Relaxed surfaces of SrRh2Si2 (I4/mmm)

Miller indices refer to the conventional cell with roughly a = 4.1 Å, c = 10.6 Å. A slab's termination, or an adsorbate's site, needn't be the most stable one. Unless it was free, the lattice is the bulk crystal's, which may come from another functional.

A (001) slab (12 Rh, 12 Si and 6 Sr atoms), relaxed in r2SCAN:
30
Lattice="5.8239 0 0 0 5.8239 0 0 0 31.2717" pbc="T T F"
Sr 0 0 7.83
Si 2.912 0 9.162
Si 0 2.912 9.164
Rh 1.464 1.464 10.347
Rh 4.36 1.464 10.347
Rh 1.464 4.36 10.347
Rh 4.36 4.36 10.347
Si 0 0 11.517
Si 2.912 2.912 11.543
Sr 2.912 0 12.99
Sr 0 2.912 12.991
Si 0 0 14.436
Si 2.912 2.912 14.44
Rh 1.454 1.456 15.636
Rh 4.37 1.456 15.636
Rh 1.454 4.368 15.636
Rh 4.37 4.368 15.636
Si 2.912 0 16.832
Si 0 2.912 16.836
Sr 0 0 18.281
Sr 2.912 2.912 18.281
Si 2.912 0 19.729
Si 0 2.912 19.754
Rh 1.464 1.448 20.925
Rh 4.36 1.448 20.925
Rh 1.464 4.376 20.925
Rh 4.36 4.376 20.925
Si 0 0 22.107
Si 2.912 2.912 22.11
Sr 0 2.912 23.442

A (001) slab (6 Rh, 6 Si and 3 Sr atoms), relaxed in r2SCAN with the first 5 atoms held:
15
Lattice="4.1181 0 0 0 4.1181 0 0 0 29.827" pbc="T T F"
Si 2.059 2.059 12.991
Rh 2.059 0 14.191
Rh 0 2.059 14.191
Si 0 0 15.392
Sr 2.059 2.059 16.836
Si 0 0 7.897
Rh 2.059 0 9.007
Rh 0 2.059 9.007
Si 2.059 2.059 10.17
Sr 0 0 11.575
Si 0 0 18.311
Rh 2.059 0 19.499
Rh 0 2.059 19.499
Si 2.059 2.059 20.734
Sr 0 0 22.094

A (103) slab (12 Rh, 12 Si and 6 Sr atoms), relaxed in r2SCAN:
30
Lattice="4.1181 0 0 -2.059 8.1331 0 0 0 30.1335" pbc="T T F"
Rh 2.059 1.885 8.006
Sr 2.059 5.155 8.221
Si 0 7.726 8.258
Si 0 2.667 8.679
Rh 0 0.248 9.137
Rh 0 6.726 10.405
Si 0 4.341 10.732
Sr 2.059 1.878 11.055
Si 2.059 7.475 11.322
Rh 2.059 5.131 11.672
Rh 0 3.572 13.02
Si 0 1.238 13.483
Sr 0 6.859 13.744
Si 2.059 4.343 13.906
Rh 2.059 2.019 14.39
Rh 0 0.486 15.744
Si 2.059 6.295 16.228
Sr 0 3.78 16.39
Si 2.059 1.267 16.651
Rh 0 7.066 17.114
Rh 2.059 5.507 18.462
Si 2.059 3.164 18.812
Sr 0 0.627 19.079
Si 0 6.298 19.402
Rh 0 3.913 19.729
Rh 2.059 2.258 20.997
Si 0 7.972 21.455
Si 0 2.913 21.876
Sr 2.059 5.483 21.913
Rh 0 0.62 22.127

A (105) slab (24 Rh, 24 Si and 12 Sr atoms), relaxed in r2SCAN:
60
Lattice="8.2362 0 0 -2.059 11.575 0 0 0 26.6935" pbc="T T F"
Sr 0.001 0.236 7.798
Si 6.164 2.65 8.239
Si 2.073 2.651 8.24
Rh 2.056 4.934 8.533
Rh 6.182 4.933 8.529
Rh 0 3.095 9.24
Rh 4.118 3.07 9.244
Si 0.001 5.521 9.389
Si 4.118 5.488 9.38
Sr 2.064 8.017 9.42
Sr 6.171 7.968 9.523
Si -0.001 10.431 9.918
Si 4.119 10.432 9.92
Rh 2.062 1.221 10.116
Rh 6.175 1.221 10.116
Rh 2.059 10.949 10.971
Rh 6.178 10.95 10.995
Si 0 1.735 11.166
Si 4.119 1.725 11.17
Sr 2.064 4.249 11.52
Sr 6.173 4.247 11.519
Si 0.003 6.71 11.761
Si 4.116 6.708 11.775
Rh -0.004 9.103 11.898
Rh 4.122 9.103 11.899
Rh 2.057 7.283 12.85
Rh 6.179 7.278 12.859
Si 2.059 9.645 12.937
Si 6.177 9.641 12.964
Sr 2.055 0.587 13.346
Sr 6.182 0.587 13.347
Si 0 3.108 13.729
Si 4.118 3.104 13.757
Rh -0.002 5.47 13.835
Rh 4.12 5.466 13.844
Rh 2.056 3.646 14.795
Rh 6.181 3.645 14.795
Si 2.061 6.04 14.919
Si 6.174 6.039 14.932
Sr 0.004 8.502 15.174
Sr 4.114 8.5 15.173
Si 2.059 11.024 15.524
Si 6.177 11.014 15.527
Rh -0.001 1.798 15.699
Rh 4.118 1.799 15.722
Rh 0.003 11.527 16.578
Rh 4.115 11.527 16.578
Si 2.058 2.316 16.774
Si 6.178 2.318 16.776
Sr 0.006 4.781 17.171
Sr 4.113 4.731 17.274
Si 6.176 7.228 17.305
Si 2.059 7.26 17.314
Rh 2.059 9.679 17.449
Rh 6.177 9.653 17.453
Rh -0.005 7.816 18.165
Rh 4.122 7.815 18.161
Si 0.013 10.099 18.455
Si 4.104 10.097 18.454
Sr -0.001 0.938 18.896
